Relaxed structures: I41md TaP(101) on Fm-3m Au(111)

3 cells of TaP(101) on 8 of Au(111), with [13-1] along [2-31]; the film is strained by +1.2% and −1.7% in the plane and +0.2% along its normal. The learned potential PET-MAD placed the film on the substrate, for up to three pairs of terminations. DFT then relaxed up to 6 Å on each side of the interface, with the rest of the substrate held and the rest of the film rigid, and the same atoms of each slab alone.

The interface (40 Au, 24 P and 24 Ta atoms), relaxed in r2SCAN+rVV10:
88
Lattice="-1.4537 7.5535 0 -7.2684 -2.5178 0 0 0 38.4" pbc="T T F"
Au -7.267 -0.842 7.466
Au -4.359 -0.842 7.466
Au -5.813 1.676 7.466
Au -2.906 1.676 7.466
Au -7.267 4.194 7.466
Au -4.359 4.194 7.466
Au -1.452 4.194 7.466
Au -2.906 6.712 7.466
Au -5.814 -0.004 9.894
Au -2.907 -0.004 9.894
Au -7.268 2.514 9.894
Au -4.361 2.514 9.894
Au -1.454 2.514 9.894
Au -5.814 5.032 9.894
Au -2.907 5.032 9.894
Au -1.453 7.55 9.894
Au -5.815 -1.679 12.265
Au -7.268 0.839 12.265
Au -4.361 0.839 12.265
Au -1.454 0.839 12.265
Au -5.815 3.357 12.265
Au -2.907 3.357 12.265
Au -4.361 5.875 12.265
Au -1.454 5.875 12.265
Au -4.373 4.17 14.549
Au -7.184 -0.817 14.566
Au -7.242 4.131 14.571
Au -1.404 4.184 14.559
Au -2.915 6.774 14.561
Au -4.334 -0.746 14.674
Au -2.925 1.667 14.659
Au -5.832 1.682 14.882
Au -1.31 2.468 16.835
Au -8.678 5.001 16.815
Au -5.846 5.11 16.833
Au -2.875 5.08 16.785
Au -4.229 2.634 17.057
Au -5.611 0.235 17.398
Au -2.777 -0.242 17.705
Au -7.522 2.432 17.716
P -2.534 2.043 19.004
P -5.51 3.769 18.989
P -6.936 -2.136 19.11
Ta -4.592 -1.411 19.518
Ta -7.488 0.262 19.523
Ta -3.118 4.455 19.458
Ta -4.701 1.741 20.243
Ta -1.782 0.069 20.338
Ta -7.598 3.426 20.34
P -5.824 -0.208 21.313
P -1.483 3.98 21.297
P -4.365 5.638 21.288
P -3.049 1.268 22.116
P -5.929 2.933 22.119
P -1.576 7.143 22.158
Ta -0.691 1.985 22.642
Ta -3.59 3.657 22.643
Ta -6.487 5.334 22.642
Ta -2.261 -0.75 23.436
Ta -5.164 0.932 23.437
Ta -8.071 2.606 23.439
P -6.298 -1.035 24.51
P -1.937 3.162 24.51
P -4.844 4.84 24.51
P -3.506 0.449 25.299
P -6.413 2.128 25.299
P -2.052 6.324 25.299
Ta -1.157 1.158 25.827
Ta -4.065 2.836 25.827
Ta -6.972 4.515 25.827
Ta -5.62 0.14 26.632
Ta -1.259 4.337 26.632
Ta -4.167 6.015 26.632
P -6.766 -1.845 27.64
P -2.405 2.352 27.64
P -5.312 4.03 27.64
P -3.961 -0.344 28.555
P -6.869 1.335 28.555
P -2.508 5.531 28.555
Ta -1.587 0.413 29.055
Ta -4.495 2.092 29.055
Ta -7.402 3.77 29.055
Ta -6.141 -0.762 29.666
Ta -1.78 3.434 29.666
Ta -4.687 5.113 29.666
P -2.806 1.67 30.906
P -5.713 3.349 30.906
P -8.62 5.027 30.906

The strained slab of I41md TaP(101) alone (24 P and 24 Ta atoms), relaxed in r2SCAN+rVV10:
48
Lattice="-1.4537 7.5535 0 -7.2684 -2.5178 0 0 0 25.6" pbc="T T F"
P -6.925 -2.103 6.82
P -2.564 2.094 6.82
P -5.471 3.772 6.82
Ta -4.622 -1.471 7.455
Ta -7.529 0.208 7.455
Ta -3.168 4.404 7.455
Ta -1.766 0.118 8.148
Ta -4.674 1.797 8.148
Ta -7.581 3.475 8.148
P -5.806 -0.164 9.186
P -1.445 4.032 9.186
P -4.352 5.711 9.186
P -3.023 1.299 9.994
P -5.93 2.977 9.994
P -1.569 7.174 9.994
Ta -0.67 2.016 10.51
Ta -3.578 3.695 10.51
Ta -6.485 5.373 10.51
Ta -2.245 -0.711 11.312
Ta -5.153 0.968 11.312
Ta -8.06 2.646 11.312
P -6.284 -0.995 12.387
P -1.923 3.202 12.387
P -4.83 4.88 12.387
P -3.492 0.49 13.176
P -6.399 2.168 13.176
P -2.038 6.365 13.176
Ta -1.143 1.198 13.704
Ta -4.051 2.876 13.704
Ta -6.958 4.555 13.704
Ta -5.606 0.181 14.51
Ta -1.245 4.377 14.51
Ta -4.153 6.055 14.51
P -6.752 -1.804 15.517
P -2.391 2.392 15.517
P -5.298 4.071 15.517
P -3.947 -0.303 16.432
P -6.855 1.375 16.432
P -2.494 5.571 16.432
Ta -1.573 0.453 16.933
Ta -4.481 2.132 16.933
Ta -7.388 3.811 16.933
Ta -6.127 -0.722 17.544
Ta -1.766 3.474 17.544
Ta -4.673 5.153 17.544
P -2.792 1.71 18.783
P -5.699 3.389 18.783
P -8.607 5.068 18.783

The interface (40 Au, 24 P and 24 Ta atoms), relaxed in r2SCAN+rVV10:
88
Lattice="-1.4537 7.5535 0 -7.2684 -2.5178 0 0 0 36" pbc="T T F"
Au -7.267 -0.842 6.53
Au -4.359 -0.842 6.53
Au -5.813 1.676 6.53
Au -2.906 1.676 6.53
Au -7.267 4.194 6.53
Au -4.359 4.194 6.53
Au -1.452 4.194 6.53
Au -2.906 6.712 6.53
Au -5.814 -0.004 8.958
Au -2.907 -0.004 8.958
Au -7.268 2.514 8.958
Au -4.361 2.514 8.958
Au -1.454 2.514 8.958
Au -5.814 5.032 8.958
Au -2.907 5.032 8.958
Au -1.453 7.55 8.958
Au -5.815 -1.679 11.329
Au -7.268 0.839 11.329
Au -4.361 0.839 11.329
Au -1.454 0.839 11.329
Au -5.815 3.357 11.329
Au -2.907 3.357 11.329
Au -4.361 5.875 11.329
Au -1.454 5.875 11.329
Au -4.298 -0.882 13.584
Au -5.779 1.733 13.599
Au -7.296 -0.876 13.663
Au -2.925 1.681 13.714
Au -1.486 4.113 13.68
Au -7.223 4.238 13.676
Au -2.798 6.643 13.673
Au -4.336 4.18 13.815
Au -5.733 0.038 15.755
Au -2.819 -0.068 15.857
Au -7.278 2.509 15.855
Au -7.173 -2.434 16.161
Au -1.512 2.414 16.159
Au -5.819 4.91 16.201
Au -2.951 4.851 16.259
Au -4.38 2.43 16.901
P -5.54 0.4 18.032
P -1.032 4.678 17.988
P -4.083 6.431 17.989
P -7.102 -2.311 18.643
P -2.684 1.925 18.769
P -5.643 3.633 18.782
Ta -4.716 -1.573 19.277
Ta -7.657 0.125 19.276
Ta -3.252 4.355 19.254
Ta -1.897 -0.066 20.07
Ta -4.821 1.635 20.056
Ta -7.764 3.321 20.073
P -5.959 -0.332 21.123
P -1.608 3.869 21.124
P -4.496 5.537 21.125
P -3.17 1.142 21.929
P -6.078 2.82 21.928
P -1.712 7.029 21.944
Ta -0.822 1.864 22.449
Ta -6.625 5.214 22.448
Ta -3.728 3.531 22.454
Ta -5.299 0.817 23.256
Ta -8.206 2.496 23.256
Ta -3.845 6.692 23.256
P -6.431 -1.158 24.323
P -2.07 3.038 24.323
P -4.977 4.717 24.323
P -3.67 0.276 25.121
P -6.578 1.954 25.121
P -2.217 6.151 25.121
Ta -1.309 1.004 25.597
Ta -4.216 2.682 25.597
Ta -7.124 4.361 25.597
Ta -5.771 -0.009 26.485
Ta -1.41 4.187 26.485
Ta -4.317 5.865 26.485
P -6.931 -2.021 27.383
P -2.57 2.175 27.383
P -5.477 3.854 27.383
P -4.115 -0.497 28.479
P -7.022 1.181 28.479
P -2.661 5.378 28.479
Ta -1.707 0.315 28.774
Ta -4.615 1.993 28.774
Ta -7.522 3.672 28.774
Ta -6.38 -1.055 29.447
Ta -2.019 3.142 29.447
Ta -4.927 4.82 29.447

The strained slab of I41md TaP(101) alone (24 P and 24 Ta atoms), relaxed in r2SCAN+rVV10:
48
Lattice="-1.4537 7.5535 0 -7.2684 -2.5178 0 0 0 25.6" pbc="T T F"
P -5.441 0.536 7.053
P -1.08 4.733 7.053
P -3.987 6.411 7.053
P -7.047 -2.245 7.802
P -2.686 1.951 7.802
P -5.594 3.63 7.802
Ta -4.686 -1.513 8.344
Ta -7.594 0.165 8.344
Ta -3.232 4.362 8.344
Ta -1.896 -0.037 9.112
Ta -4.803 1.641 9.112
Ta -7.711 3.32 9.112
P -5.938 -0.325 10.211
P -1.577 3.872 10.211
P -4.485 5.55 10.211
P -3.151 1.148 11.014
P -6.058 2.826 11.014
P -1.697 7.023 11.015
Ta -0.798 1.863 11.564
Ta -3.705 3.541 11.565
Ta -6.613 5.22 11.565
Ta -5.272 0.835 12.357
Ta -8.179 2.513 12.357
Ta -3.818 6.71 12.357
P -6.404 -1.14 13.424
P -2.043 3.056 13.424
P -4.95 4.734 13.424
P -3.643 0.293 14.222
P -6.55 1.972 14.222
P -2.189 6.168 14.222
Ta -1.282 1.021 14.698
Ta -4.189 2.7 14.698
Ta -7.097 4.379 14.698
Ta -5.744 0.008 15.586
Ta -1.383 4.205 15.586
Ta -4.29 5.883 15.586
P -6.904 -2.004 16.484
P -2.543 2.193 16.484
P -5.45 3.871 16.484
P -4.088 -0.48 17.58
P -6.995 1.199 17.58
P -2.634 5.395 17.58
Ta -1.68 0.332 17.875
Ta -4.588 2.011 17.875
Ta -7.495 3.689 17.875
Ta -6.353 -1.037 18.548
Ta -1.992 3.159 18.548
Ta -4.9 4.838 18.548
